CaMnBr4Cl2 (C2)

CaMnBr4Cl2 was modelled from CaMnCl6 (C2; itself a constructed crystal) by replacing 66.7% of the Cl by Br in an ordered pattern.

Method
Structure relaxed by r2SCAN+rVV10 in our DFT code. Also run on that structure: G0W0@r2SCAN (VASP). Relaxed separately: rVV10 (our DFT code).

Computing times, on virtual CPUs of a shared Intel Xeon server
Method | k-points | One run
r2SCAN+rVV10 (our DFT code) | 5×5×5 | 3.1 min on 4 CPUs
rVV10 (our DFT code) | 5×5×5 | 3.1 min on 2 CPUs
r2SCAN+rVV10 (our DFT code, second run) | 5×5×5 | 2.8 min on 2 CPUs
TASK (VASP) | 5×5×5 | not given
DD-r2SCANH (VASP) | 3×3×3 | not given
HSE06 (VASP) | 3×3×3 | not given
G0W0@r2SCAN (VASP) | 2×2×2 | not given
evGW0@r2SCAN (VASP) | 2×2×2 | not given
PBEsol+DMFT (w2dynamics) | 6×6×6 | not given
One run is the wall time to compute the 8-atom cell from scratch, at fixed geometry with those k-points, plus any analysis of its bands, orbitals and charges, which differs between methods. One run of DD-r2SCANH (VASP) leaves out the run for its permittivity. DMFT's k-points and times are for primitive cells, which can have fewer atoms, and one run covers its bands and all the iterations of its loop.

The G0W0@r2SCAN gap is rough, as its basis and k-mesh aren't fully converged. The formation energy's elemental references include the Br2 molecule and antiferromagnetic fcc Mn. Bulk CaMnBr4Cl2 was computed with parallel spins. At its relaxed geometry under rVV10, the lower of two antiparallel starts ends within 15 meV per magnetic atom, so the true order is left open.

Structure
Monoclinic, C2 (No. 5), with a = 6.719 Å, b = 11.592 Å, c = 6.207 Å, β = 110.9°
Br 4c (0.229, 0.1882, 0.260), 4c (0.219, 0.4852, 0.257)
Cl 4c (0.212, 0.3312, 0.785)
Ca 2a (0, 0.9953, 0)
Mn 2a (0, 0.3342, 0)

Stability
At 0 K, r2SCAN+rVV10 finds no imaginary vibration at the zone centre. Its r2SCAN+rVV10 energy of mixing from CaMnCl6 and CaMnBr6 in the C2 structure is −7 meV/atom.

Properties
Property | r2SCAN+rVV10 | G0W0@r2SCAN | rVV10
Band gap (eV) | 0.78 | 2.29 | 0.68
Formation energy (eV/atom) | −1.626 | n/a | −1.486
Spin moment per atom (μB) | 0.38 | n/a | 0.38
Volume per atom (Å³) | 28.23 | n/a | 28.23
Bulk modulus (GPa) | n/a | n/a | 18

In r2SCAN+rVV10 the valence edge is mainly Br p; the conduction edge is mainly Br p and Mn d. The self-consistent evGW0@r2SCAN in the program VASP gives a band gap of 2.65 eV. Dynamical mean-field theory (PBEsol+DMFT in w2dynamics; U = 6.8 eV and J = 0.76 eV on Mn d; a static U of 3 eV on Br p and 4 eV on Cl p) describes the paramagnet at 600 K. Such results depend on U and J, and a gap is typically 0.6 eV off. The paramagnet is an insulator, whose states are 4% Mn d just below the gap and 37% just above. It has a gap of about 1.2 eV and unscreened d moments of up to 3.4 μB.